Relaxed structures from a DFT study of a regular O atom near the interface of HfO2/SiO2 on Si(001)

They can include metastable forms and reference structures, such as a clean host or a free molecule. Learned potentials proposed many of the starting structures, and made any amorphous part.

A reaction's end (H5Hf33O130Si122, charge +1), relaxed in r2SCAN:
290
Lattice="10.8885 0 0 0 10.8885 0 1.0762 -0.3654 37.9438" pbc="T T T"
O 2.864 2.734 0.142
O 8.328 8.116 0.197
Si 9.472 9.271 0.244
Si 4.045 3.859 0.267
Si 1.6 1.737 0.4
Si 2.017 7.049 0.353
Si 4.116 9.39 0.393
Si 7.524 1.8 0.544
Si 7.21 6.972 0.478
Si 9.196 3.581 0.582
Si 0.256 8.15 1.518
Si 2.837 0.053 1.589
Si 5.688 2.783 1.63
Si 8.497 0.024 1.695
Si 3.042 5.466 1.702
Si 5.644 8.199 1.724
Si 0.111 2.768 1.838
Si 8.32 5.385 1.776
Si 4.285 1.379 2.95
Si 1.574 4.161 3.05
Si 9.799 6.795 2.97
Si 1.543 9.531 2.975
Si 7.047 9.576 3.025
Si 6.94 4.103 3.138
Si 4.355 6.807 3.109
Si 9.795 1.297 3.176
Si 8.419 8.166 4.341
Si 5.64 0.029 4.361
Si 2.942 2.738 4.351
Si 8.359 2.706 4.421
Si 0.225 5.492 4.418
Si 2.923 8.191 4.365
Si 5.658 5.467 4.512
Si 0.27 10.836 4.47
Si 4.297 9.543 5.74
Si 1.621 1.371 5.763
Si 6.99 1.363 5.763
Si 4.263 4.08 5.779
Si 9.746 4.091 5.752
Si 1.579 6.846 5.761
Si 7.077 6.835 5.777
Si 9.747 9.498 5.772
Si 2.964 0.019 7.139
Si 8.372 -0.005 7.091
Si 0.227 2.725 7.104
Si 5.645 2.729 7.12
Si 8.405 5.446 7.142
Si 2.92 5.47 7.11
Si 0.216 8.16 7.142
Si 5.682 8.19 7.105
Si 4.325 1.378 8.51
Si 9.729 1.36 8.45
Si 1.575 4.107 8.466
Si 7.009 4.08 8.481
Si 4.318 6.806 8.455
Si 9.755 6.805 8.515
Si 1.581 9.53 8.478
Si 7.037 9.545 8.482
Si 11.066 -0.016 9.809
Si 8.354 2.696 9.831
Si 2.963 2.781 9.823
Si 5.652 5.442 9.843
Si 2.987 8.184 9.815
Si 5.707 0.02 9.853
Si 11.111 5.436 9.856
Si 8.375 8.174 9.854
Si 1.567 1.38 11.064
Si 9.699 4.073 11.17
Si 1.644 6.797 11.155
Si 6.983 6.827 11.201
Si 4.361 9.542 11.188
Si 9.709 9.535 11.24
Si 7.039 1.346 11.279
Si 4.33 4.096 11.262
Si 2.971 0.088 12.398
Si 11.063 2.653 12.427
Si 8.292 5.421 12.536
Si 11.198 8.196 12.476
Si 5.685 2.715 12.649
Si 2.982 5.507 12.601
Si 5.664 8.169 12.629
Si 8.355 -0.038 12.702
Si 1.552 4.018 13.703
Si 9.928 6.65 13.682
Si 1.681 9.605 13.749
Si 4.271 1.324 13.932
Si 9.796 1.332 13.937
Si 7.01 4.092 14.042
Si 4.25 6.917 14.062
Si 6.923 9.545 14.142
H 9.261 7.707 14.685
Si 2.626 2.512 15.087
Si 10.977 5.135 15.093
Si 0.556 0.179 15.166
Si 8.728 2.956 15.212
Si 5.843 5.742 15.309
Si 3.259 8.764 15.251
Si 5.041 10.428 15.273
O 1.581 1.369 15.62
O 9.838 4.091 15.681
O 7.126 6.712 15.708
Si 8.013 8.039 15.673
H 0.812 5.856 16.157
O 3.032 3.354 16.411
O 8.179 2.18 16.535
O 11.167 10.233 16.55
H 5.367 -0.035 16.664
O 5.128 5.454 16.737
O 2.452 8.641 16.701
O 8.81 8.161 17.067
Si 1.255 9.376 17.553
O 6.456 3.56 17.858
Si 7.84 2.729 18.029
Si 2.567 3.415 17.969
O 9.994 5.946 17.983
O 1.043 4.022 18.07
Si 5.31 4.667 18.139
O 11.181 8.272 18.239
Si 9.753 7.521 18.271
O 9.202 3.502 18.497
O 2.654 1.931 18.572
O 3.812 4.246 18.628
Si 10.474 4.528 18.663
O 1.945 10.298 18.678
O 7.416 1.526 18.989
O 5.96 5.582 19.299
Si 2.053 0.79 19.538
O 8.975 7.744 19.682
O 11.438 1.303 19.893
O 6.66 10.079 19.994
O 10.701 4.791 20.223
Si 7.519 0.558 20.275
O 9.12 0.284 20.43
Si 6.389 5.21 20.826
O 2.925 0.599 20.873
Si 10.376 1.057 21.066
O 7.831 4.545 21.081
Si 9.183 8.017 21.279
Hf 5.986 8.823 21.348
O 5.276 4.181 21.438
O 6.394 6.686 21.514
O 10.363 8.98 21.588
O 7.069 1.22 21.664
O 3.236 5.771 21.665
O 4.133 8.239 21.847
O 10.021 2.444 21.9
Hf 9.71 4.486 21.855
O 9.316 6.604 22.114
O 7.85 8.604 22.098
O 2.852 3.153 22.166
Si 3.879 4.384 22.198
O 1.537 7.716 22.152
O 11.028 0.302 22.342
Si 3.003 7.204 22.368
O 5.362 10.305 22.593
Hf 3.151 1.051 22.797
Hf 0.689 9.252 23.137
O 11.289 4.83 23.15
O 2.578 9.972 23.289
Hf 7.571 6.661 23.364
Hf 6.571 0.863 23.559
O 4.897 1.978 23.599
O 1.587 1.826 23.735
O 6.461 5.027 23.82
O 3.83 4.621 23.852
Hf 10.429 1.553 23.974
O 8.402 1.995 24.012
O 8.854 4.877 23.957
O 3.34 7.234 24.042
O 5.865 7.641 24.038
Hf 1.84 3.841 24.184
Hf 4.421 9.22 24.153
Hf 10.423 6.048 24.746
O 11.456 7.843 24.665
O 10.633 10.614 24.74
O 8.728 7.471 24.804
O 6.214 10.16 24.903
Hf 7.492 3.62 25.019
Hf 5.028 5.939 24.988
O 3.71 0.345 25.064
O 10.995 3.088 25.263
O 1.374 5.494 25.471
O 6.575 1.685 25.558
Hf 4.535 2.212 25.739
O 2.71 3.023 25.904
O 5.577 4.026 25.928
Hf 2.147 7.329 26.02
O 3.708 8.784 26.045
O 6.694 6.282 26.319
O 3.75 6.036 26.51
O 8.595 9.783 26.531
O 9.787 6.005 26.618
Hf 6.81 -0.238 26.773
Hf 8.291 7.599 26.8
Hf 10.513 10.433 26.799
O 1.448 0.788 26.854
O 7.988 3.768 26.908
O 1.271 9.13 26.875
Hf 3.009 10.485 26.92
O 9.916 1.466 27.033
Hf 0.93 2.726 27.168
O 4.685 0.895 27.36
O 6.492 8.819 27.563
Hf 6.501 4.925 27.894
O 9.963 7.954 28.032
O 1.936 6.912 28.075
O 7.261 1.141 28.199
O 10.381 3.923 28.208
O 2.235 3.798 28.324
Hf 8.868 2.504 28.384
O 4.899 3.67 28.446
Hf 3.37 5.48 28.498
O 8.013 6.182 28.551
Hf 9.946 5.862 28.761
O 5.216 6.393 28.848
O 2.76 9.73 28.874
O 10.611 10.344 28.878
Hf 0.825 8.521 28.984
Hf 5.591 1.888 29.209
O 0.916 1.876 29.349
O 7.291 3.481 29.406
Hf 5.759 8.332 29.396
O 5.403 10.487 29.659
O 3.722 1.513 29.901
O 11.063 6.943 30.119
Hf 2.349 2.975 30.205
O 9.269 1.89 30.277
O 2.901 5.118 30.384
O 7.374 8.205 30.374
Hf 3.601 10.369 30.526
Hf 10.891 0.499 30.59
O 9.529 4.675 30.743
O 4.397 8.475 30.893
O 0.909 9.37 30.89
O 5.844 2.508 31.239
Hf 7.92 3.252 31.398
O 1.936 0.867 31.607
O 1.047 3.696 31.655
Si 7.702 8.41 31.943
Si 10.569 4.512 31.96
O 3.494 3.386 32.074
O 7.064 4.935 32.077
Hf 11.155 7.873 32.139
O 9.164 7.851 32.209
O 9.872 0.1 32.279
O 2.387 7.218 32.26
O 7.451 9.96 32.309
Si 4.823 2.602 32.513
Hf 2.506 5.191 32.46
O 7.799 1.716 32.634
O 11.226 5.821 32.627
O 3.2 9.843 32.7
O 6.492 7.597 32.762
Si 8.398 0.253 32.919
O 4.251 1.12 32.887
O 4.715 5.949 32.948
Si 2.736 0.48 32.993
Hf 4.047 7.959 32.959
O 9.751 3.598 33.065
Si 6.365 5.944 33.093
O 5.436 3.317 33.846
O 11.195 8.722 33.932
O 1.917 0.783 34.316
O 2.424 5.201 34.424
O 8.252 0.067 34.544
O 7.177 5.839 34.507
Si 9.973 3.443 34.722
O 3.404 7.623 34.819
O 11.499 2.889 35.069
O 9.251 7.47 35.245
O 3.48 2.544 35.333
O 8.782 2.514 35.261
O 9.63 4.916 35.283
Si 1.947 1.964 35.436
Si 5.107 2.8 35.369
Si 2.432 6.457 35.437
Si 10.749 8.14 35.358
O 6.191 1.573 35.528
Si 8.478 6.063 35.465
Si 7.804 1.244 35.552
O 11.816 6.986 35.745
O 5.436 3.811 36.612
O 10.799 9.231 36.597
O 1.856 1.275 36.905
O 2.867 5.884 36.901
O 7.858 5.997 36.97
O 8.153 0.778 37.053
H 5.845 9.597 37.13
H 10.77 3.648 37.205
O 4.112 7.886 37.869

A reaction's end (H5Hf33O130Si122, charge +1), relaxed in HSE06:
290
Lattice="10.8885 0 0 0 10.8885 0 1.0762 -0.3654 37.9438" pbc="T T T"
O 2.865 2.719 0.174
O 8.329 8.109 0.231
Si 4.041 3.844 0.286
Si 9.472 9.261 0.262
Si 1.603 1.722 0.419
Si 2.016 7.047 0.365
Si 4.115 9.386 0.418
Si 7.209 6.968 0.496
Si 7.519 1.792 0.569
Si 9.186 3.567 0.614
Si 0.255 8.141 1.534
Si 2.837 0.046 1.613
Si 8.494 0.012 1.708
Si 5.683 2.775 1.652
Si 3.037 5.458 1.709
Si 5.641 8.19 1.74
Si 8.315 5.378 1.795
Si 0.109 2.755 1.852
Si 4.282 1.371 2.967
Si 9.798 6.787 2.981
Si 1.539 9.523 2.988
Si 7.045 9.568 3.037
Si 1.571 4.153 3.057
Si 4.351 6.795 3.118
Si 9.792 1.285 3.186
Si 6.934 4.097 3.152
Si 8.418 8.158 4.348
Si 5.639 0.021 4.369
Si 2.938 2.733 4.359
Si 8.357 2.699 4.425
Si 0.223 5.483 4.423
Si 2.921 8.182 4.37
Si 5.653 5.46 4.522
Si 0.267 10.827 4.48
Si 4.295 9.536 5.743
Si 1.618 1.364 5.767
Si 6.988 1.357 5.765
Si 4.258 4.073 5.785
Si 9.743 4.084 5.753
Si 1.576 6.839 5.762
Si 7.075 6.828 5.78
Si 9.743 9.49 5.777
Si 2.962 0.013 7.138
Si 8.369 -0.011 7.089
Si 0.224 2.719 7.103
Si 5.643 2.722 7.12
Si 8.402 5.439 7.141
Si 2.916 5.464 7.109
Si 0.215 8.152 7.141
Si 5.679 8.184 7.104
Si 9.726 1.355 8.444
Si 4.315 6.801 8.448
Si 4.322 1.372 8.506
Si 1.571 4.101 8.461
Si 7.007 4.074 8.475
Si 9.753 6.799 8.51
Si 1.579 9.524 8.473
Si 7.034 9.54 8.476
Si 5.705 0.015 9.845
Si 11.064 -0.022 9.797
Si 8.352 2.69 9.822
Si 2.96 2.777 9.814
Si 5.648 5.436 9.831
Si 11.109 5.431 9.848
Si 2.987 8.18 9.805
Si 8.373 8.169 9.844
Si 1.563 1.375 11.049
Si 1.643 6.795 11.142
Si 4.326 4.094 11.249
Si 9.696 4.069 11.157
Si 6.977 6.823 11.183
Si 4.359 9.537 11.177
Si 9.707 9.533 11.225
Si 7.036 1.342 11.267
Si 2.969 0.085 12.38
Si 11.06 2.647 12.409
Si 8.285 5.417 12.511
Si 11.195 8.195 12.456
Si 5.68 2.712 12.63
Si 2.981 5.507 12.585
Si 5.663 8.163 12.614
Si 8.354 -0.043 12.683
Si 1.554 4.013 13.678
Si 9.922 6.646 13.654
Si 1.681 9.601 13.727
Si 4.27 1.318 13.911
Si 9.792 1.326 13.916
Si 7.007 4.091 14.015
Si 4.251 6.913 14.047
Si 6.926 9.535 14.118
H 9.273 7.697 14.672
Si 0.557 0.177 15.139
Si 2.625 2.509 15.063
Si 10.971 5.127 15.058
Si 8.721 2.953 15.184
Si 3.263 8.764 15.225
Si 5.045 10.421 15.241
Si 5.847 5.737 15.291
O 1.578 1.369 15.578
O 9.828 4.09 15.636
O 7.128 6.709 15.679
Si 8.016 8.031 15.653
H 0.79 5.852 16.129
O 3.014 3.349 16.391
O 8.169 2.19 16.509
O 11.179 10.238 16.526
H 5.371 -0.048 16.632
O 5.148 5.44 16.721
O 2.464 8.656 16.678
O 8.811 8.152 17.046
Si 1.265 9.385 17.529
Si 2.558 3.418 17.948
O 6.45 3.542 17.862
Si 7.844 2.728 18.009
O 10.006 5.956 17.98
O 1.042 4.036 18.057
Si 5.312 4.657 18.126
O 11.187 8.28 18.205
Si 9.762 7.53 18.254
O 9.199 3.516 18.46
O 2.632 1.938 18.556
O 3.81 4.242 18.598
Si 10.473 4.532 18.65
O 1.945 10.302 18.661
O 7.448 1.518 18.969
O 5.954 5.567 19.292
Si 2.043 0.794 19.522
O 8.997 7.765 19.668
O 11.428 1.288 19.887
O 6.656 10.087 19.981
O 10.684 4.772 20.212
Si 7.517 0.56 20.264
O 9.113 0.279 20.444
Si 6.378 5.209 20.822
O 2.918 0.617 20.854
Si 10.373 1.053 21.065
O 7.815 4.547 21.089
Si 9.182 8.015 21.27
Hf 5.981 8.823 21.329
O 5.261 4.193 21.439
O 6.38 6.687 21.502
O 7.055 1.225 21.646
O 10.352 8.973 21.619
O 3.228 5.785 21.674
O 4.136 8.246 21.846
O 10.02 2.44 21.896
Hf 9.7 4.486 21.85
O 9.303 6.598 22.094
O 7.841 8.591 22.075
O 2.846 3.171 22.172
Si 3.871 4.399 22.204
O 1.544 7.735 22.155
O 11.028 0.304 22.34
Si 3.004 7.219 22.372
O 5.384 10.291 22.591
Hf 3.133 1.063 22.779
Hf 0.693 9.262 23.144
O 11.268 4.826 23.155
O 2.587 9.987 23.281
Hf 7.563 6.664 23.353
Hf 6.568 0.87 23.544
O 4.88 1.962 23.586
O 1.579 1.841 23.722
O 6.458 5.035 23.829
O 3.825 4.632 23.854
Hf 10.429 1.565 23.966
O 8.397 2.005 24.008
O 8.844 4.885 23.951
O 3.341 7.248 24.043
O 5.863 7.639 24.044
Hf 1.834 3.852 24.189
Hf 4.425 9.23 24.154
Hf 10.414 6.055 24.742
O 11.453 7.851 24.668
O 10.637 10.634 24.742
O 8.721 7.462 24.798
O 6.214 10.176 24.903
Hf 7.485 3.629 25.025
Hf 5.028 5.942 24.998
O 3.706 0.345 25.076
O 10.998 3.085 25.266
O 6.565 1.699 25.536
O 1.367 5.506 25.46
Hf 4.526 2.209 25.723
O 2.704 3.027 25.898
O 5.571 4.029 25.932
Hf 2.145 7.336 26.023
O 3.7 8.793 26.044
O 6.69 6.286 26.329
O 3.742 6.047 26.513
O 8.603 9.786 26.53
O 9.782 6.014 26.616
Hf 6.82 -0.23 26.769
Hf 8.293 7.6 26.8
Hf 10.52 10.448 26.801
O 1.452 0.792 26.866
O 7.975 3.771 26.916
O 1.272 9.139 26.883
Hf 3.01 10.489 26.931
O 9.923 1.476 27.048
Hf 0.928 2.729 27.174
O 4.684 0.914 27.357
O 6.504 8.835 27.571
Hf 6.502 4.936 27.905
O 9.965 7.948 28.034
O 1.933 6.917 28.075
O 7.254 1.156 28.19
O 10.377 3.93 28.211
O 2.236 3.8 28.328
Hf 8.864 2.514 28.389
O 4.903 3.693 28.47
Hf 3.37 5.484 28.501
O 8.016 6.191 28.552
Hf 9.949 5.872 28.759
O 5.21 6.412 28.85
O 2.763 9.732 28.886
O 10.615 10.344 28.876
Hf 0.823 8.525 28.986
Hf 5.589 1.898 29.21
O 0.916 1.883 29.366
O 7.291 3.483 29.417
Hf 5.765 8.348 29.402
O 5.398 10.496 29.652
O 3.725 1.522 29.908
O 11.06 6.948 30.12
Hf 2.351 2.984 30.212
O 9.26 1.884 30.275
O 2.892 5.117 30.383
O 7.374 8.225 30.388
Hf 3.607 10.381 30.534
Hf 10.887 0.499 30.591
O 9.538 4.658 30.77
O 4.413 8.497 30.907
O 0.894 9.371 30.89
O 5.852 2.502 31.252
Hf 7.923 3.252 31.407
O 1.938 0.859 31.613
O 1.062 3.699 31.672
Si 10.583 4.505 31.981
Si 7.713 8.419 31.952
O 3.509 3.399 32.069
O 7.071 4.931 32.102
Hf 11.159 7.873 32.145
O 9.171 7.858 32.209
O 9.878 0.108 32.284
O 2.401 7.224 32.266
O 7.464 9.964 32.331
Si 4.825 2.604 32.518
Hf 2.517 5.199 32.465
O 7.816 1.72 32.646
O 11.243 5.823 32.624
O 3.207 9.849 32.706
O 6.51 7.6 32.771
Si 8.41 0.259 32.933
O 4.243 1.127 32.886
Si 2.735 0.481 33
O 4.734 5.964 32.961
Hf 4.059 7.965 32.968
O 9.782 3.599 33.098
Si 6.381 5.951 33.108
O 5.427 3.306 33.86
O 11.189 8.713 33.943
O 1.918 0.786 34.322
O 2.438 5.218 34.427
O 7.189 5.849 34.523
O 8.267 0.073 34.557
Si 9.991 3.44 34.752
O 3.42 7.633 34.827
O 11.513 2.885 35.108
O 8.802 2.506 35.28
O 9.631 4.907 35.313
O 9.266 7.459 35.267
O 3.488 2.524 35.355
Si 5.112 2.785 35.383
Si 2.45 6.469 35.442
Si 10.758 8.136 35.372
O 6.206 1.571 35.532
Si 1.956 1.95 35.457
Si 8.485 6.059 35.486
Si 7.817 1.245 35.567
O 11.836 6.995 35.752
O 5.435 3.787 36.633
O 10.801 9.217 36.617
O 1.871 1.253 36.92
O 2.88 5.898 36.907
O 7.861 6 36.986
O 8.152 0.787 37.072
H 10.748 3.628 37.233
H 5.842 9.594 37.155
O 4.106 7.89 37.901

A reaction's end (H5Hf33O130Si122, charge +1), relaxed in HSE06:
290
Lattice="10.8885 0 0 0 10.8885 0 1.0762 -0.3654 37.9438" pbc="T T T"
O 2.867 2.717 0.166
O 8.329 8.109 0.225
Si 4.042 3.843 0.288
Si 9.473 9.26 0.266
Si 1.604 1.722 0.419
Si 2.015 7.048 0.37
Si 4.114 9.386 0.423
Si 7.21 6.968 0.498
Si 7.518 1.793 0.574
Si 9.186 3.568 0.619
Si 0.254 8.141 1.541
Si 2.836 0.047 1.618
Si 8.493 0.012 1.712
Si 5.683 2.775 1.657
Si 3.037 5.457 1.712
Si 5.642 8.19 1.743
Si 8.315 5.379 1.799
Si 0.111 2.754 1.853
Si 4.281 1.371 2.975
Si 9.796 6.787 2.99
Si 1.539 9.524 2.996
Si 7.045 9.567 3.042
Si 1.571 4.152 3.062
Si 4.353 6.795 3.122
Si 9.793 1.285 3.189
Si 6.935 4.098 3.158
Si 5.64 0.02 4.375
Si 2.937 2.733 4.368
Si 8.36 2.699 4.43
Si 0.224 5.482 4.43
Si 2.924 8.181 4.376
Si 8.415 8.159 4.358
Si 5.654 5.461 4.53
Si 0.267 10.828 4.487
Si 1.617 1.364 5.778
Si 6.991 1.356 5.769
Si 4.26 4.074 5.792
Si 9.745 4.083 5.762
Si 1.579 6.837 5.769
Si 7.071 6.831 5.794
Si 4.297 9.535 5.751
Si 9.744 9.489 5.785
Si 2.964 0.009 7.146
Si 8.372 -0.01 7.097
Si 0.225 2.721 7.118
Si 5.646 2.722 7.122
Si 8.406 5.441 7.148
Si 2.919 5.464 7.12
Si 0.217 8.149 7.147
Si 5.674 8.185 7.123
Si 4.324 1.374 8.509
Si 9.726 1.353 8.457
Si 1.574 4.105 8.477
Si 7.009 4.075 8.477
Si 4.307 6.8 8.473
Si 9.761 6.796 8.522
Si 1.583 9.516 8.48
Si 7.038 9.543 8.488
Si 11.073 -0.027 9.803
Si 8.354 2.699 9.829
Si 2.967 2.778 9.823
Si 5.654 5.432 9.839
Si 2.963 8.166 9.837
Si 5.705 0.023 9.853
Si 11.116 5.432 9.872
Si 8.381 8.169 9.851
Si 1.573 1.371 11.055
Si 9.697 4.068 11.171
Si 1.616 6.797 11.208
Si 7 6.805 11.186
Si 4.356 9.535 11.171
Si 9.724 9.528 11.231
Si 7.029 1.367 11.273
Si 4.328 4.097 11.262
Si 2.98 0.085 12.387
Si 11.071 2.643 12.413
Si 8.338 5.44 12.535
Si 11.137 8.171 12.535
Si 8.355 -0.033 12.649
Si 2.989 5.493 12.617
Si 5.679 8.163 12.582
Si 5.681 2.733 12.661
Si 1.543 4.003 13.709
Si 1.691 9.589 13.724
Si 4.28 1.307 13.93
Si 9.79 1.318 13.912
Si 9.778 6.773 13.858
Si 7.032 4.128 14.026
Si 4.299 6.913 14.046
Si 6.987 9.507 14.068
Si 0.552 0.145 15.132
Si 2.603 2.465 15.088
Si 10.948 5.151 15.055
Si 8.729 2.956 15.182
Si 3.311 8.769 15.193
Si 5.112 10.396 15.22
Si 5.912 5.792 15.331
Si 8.232 7.84 15.263
O 1.57 1.312 15.648
O 9.846 4.072 15.663
O 7.147 6.787 15.834
H 0.826 5.808 16.135
O 3.013 3.311 16.41
O 8.166 2.182 16.506
O 11.122 10.131 16.521
H 5.426 -0.088 16.619
O 5.15 5.451 16.722
O 2.519 8.676 16.667
H 9.656 9.075 16.709
O 9.099 8.267 16.871
Si 1.331 9.373 17.522
O 6.439 3.542 17.861
O 9.999 5.936 17.941
Si 7.826 2.72 17.997
Si 2.565 3.42 17.959
O 1.038 4.017 18.065
Si 5.309 4.668 18.12
O 11.289 8.246 18.241
Si 9.877 7.49 18.271
O 9.184 3.504 18.465
O 2.653 1.961 18.613
O 3.803 4.268 18.597
Si 10.466 4.503 18.636
O 1.96 10.335 18.634
O 7.428 1.512 18.961
O 5.959 5.569 19.29
Si 2.047 0.801 19.54
O 9.021 7.785 19.607
O 11.421 1.27 19.888
O 6.64 10.086 19.972
O 10.665 4.797 20.19
Si 7.502 0.559 20.256
O 9.1 0.277 20.424
Si 6.374 5.21 20.819
O 2.904 0.592 20.876
Si 10.355 1.048 21.06
O 7.81 4.548 21.094
Si 9.186 8.025 21.235
Hf 5.968 8.827 21.324
O 5.259 4.194 21.437
O 6.377 6.693 21.494
O 7.051 1.22 21.643
O 10.373 8.965 21.566
O 3.224 5.781 21.671
Hf 9.699 4.487 21.841
O 4.123 8.247 21.831
O 10.015 2.444 21.879
O 9.296 6.604 22.05
O 7.849 8.603 22.033
O 2.848 3.166 22.175
Si 3.87 4.397 22.203
O 1.537 7.724 22.155
O 10.988 0.294 22.344
Si 3 7.216 22.368
O 5.373 10.296 22.589
Hf 3.135 1.058 22.797
O 11.268 4.828 23.143
Hf 0.683 9.258 23.133
Hf 7.567 6.667 23.333
O 2.572 9.978 23.285
Hf 6.565 0.873 23.543
O 4.884 1.971 23.587
O 1.566 1.837 23.711
O 6.461 5.045 23.82
O 3.824 4.635 23.852
O 8.846 4.894 23.931
Hf 10.421 1.563 23.969
O 8.393 2.011 23.998
O 3.344 7.251 24.037
O 5.867 7.648 24.024
Hf 1.831 3.85 24.182
Hf 4.422 9.231 24.151
Hf 10.415 6.055 24.739
O 11.449 7.852 24.661
O 10.632 10.632 24.741
O 8.722 7.465 24.781
O 6.21 10.18 24.9
Hf 7.484 3.635 25.017
Hf 5.031 5.949 24.989
O 3.701 0.352 25.059
O 10.996 3.091 25.26
O 6.568 1.704 25.533
O 1.369 5.508 25.452
Hf 4.53 2.215 25.723
O 2.703 3.025 25.888
O 5.572 4.035 25.92
Hf 2.145 7.338 26.018
O 3.7 8.797 26.038
O 6.69 6.291 26.32
O 3.745 6.051 26.505
O 8.599 9.789 26.523
O 9.779 6.017 26.608
Hf 6.815 -0.228 26.769
Hf 8.293 7.604 26.79
Hf 10.517 10.448 26.8
O 1.449 0.794 26.858
O 7.976 3.777 26.906
O 1.272 9.14 26.876
Hf 3.006 10.492 26.927
O 9.921 1.478 27.041
Hf 0.928 2.731 27.172
O 4.685 0.909 27.346
O 6.504 8.836 27.566
Hf 6.504 4.94 27.898
O 9.966 7.952 28.023
O 1.935 6.92 28.067
O 7.254 1.16 28.185
O 10.377 3.935 28.203
O 2.238 3.801 28.32
Hf 8.864 2.518 28.385
O 4.906 3.69 28.454
Hf 3.37 5.487 28.496
O 8.015 6.198 28.543
Hf 9.947 5.876 28.756
O 5.211 6.412 28.843
O 2.762 9.739 28.879
O 10.615 10.347 28.872
Hf 0.824 8.528 28.983
Hf 5.591 1.901 29.21
O 0.916 1.887 29.356
O 7.293 3.49 29.41
Hf 5.766 8.349 29.4
O 5.4 10.5 29.645
O 3.726 1.526 29.898
O 11.06 6.952 30.112
Hf 2.35 2.987 30.208
O 9.262 1.889 30.268
O 2.894 5.119 30.376
O 7.374 8.228 30.385
Hf 3.608 10.385 30.53
Hf 10.888 0.502 30.589
O 9.54 4.664 30.763
O 4.412 8.501 30.899
O 0.895 9.374 30.886
O 5.852 2.508 31.246
Hf 7.925 3.258 31.406
O 1.939 0.864 31.605
O 1.063 3.703 31.667
Si 10.584 4.51 31.977
Si 7.714 8.422 31.95
O 3.511 3.403 32.063
O 7.072 4.935 32.098
Hf 11.161 7.878 32.148
O 9.174 7.861 32.202
O 9.878 0.113 32.279
O 2.403 7.227 32.261
O 7.467 9.967 32.327
Si 4.827 2.608 32.515
Hf 2.52 5.203 32.464
O 7.817 1.723 32.636
O 11.245 5.828 32.618
O 3.206 9.853 32.697
O 6.511 7.604 32.768
Si 8.411 0.263 32.931
O 4.245 1.129 32.873
Si 2.736 0.486 32.995
O 4.735 5.968 32.955
Hf 4.059 7.969 32.968
O 9.782 3.604 33.09
Si 6.383 5.955 33.107
O 5.428 3.309 33.856
O 11.187 8.718 33.942
O 1.919 0.791 34.316
O 2.442 5.223 34.423
O 7.19 5.852 34.52
O 8.268 0.078 34.553
Si 9.992 3.443 34.749
O 3.421 7.636 34.823
O 11.514 2.888 35.101
O 3.489 2.526 35.346
O 8.801 2.51 35.271
O 9.632 4.911 35.305
O 9.265 7.462 35.262
Si 5.113 2.788 35.383
Si 2.451 6.471 35.444
Si 10.757 8.139 35.374
O 6.207 1.572 35.525
Si 1.957 1.952 35.456
Si 8.486 6.062 35.487
Si 7.819 1.249 35.567
O 11.835 6.995 35.742
O 5.437 3.787 36.632
O 10.804 9.217 36.619
O 1.873 1.254 36.916
O 2.879 5.902 36.907
O 7.864 6 36.986
O 8.155 0.793 37.071
H 10.742 3.625 37.233
H 5.837 9.595 37.159
O 4.105 7.891 37.902
